Relaxed crystal structures

Rb2LiAlF6 (P63mc), relaxed in r2SCAN:
{"group": "P6_3mc", "cell": {"a": 5.777, "c": 9.374}, "sites": [["Rb", "2a", 0, 0, 0.51], ["Rb", "2b", "1/3", "2/3", 0.2794], ["Al", "2b", "1/3", "2/3", 0.6504], ["Li", "2b", "1/3", "2/3", 0.9316], ["F", "6c", 0.1897, -0.1897, 0.7683], ["F", "6c", 0.4841, -0.4841, 0.54]]}
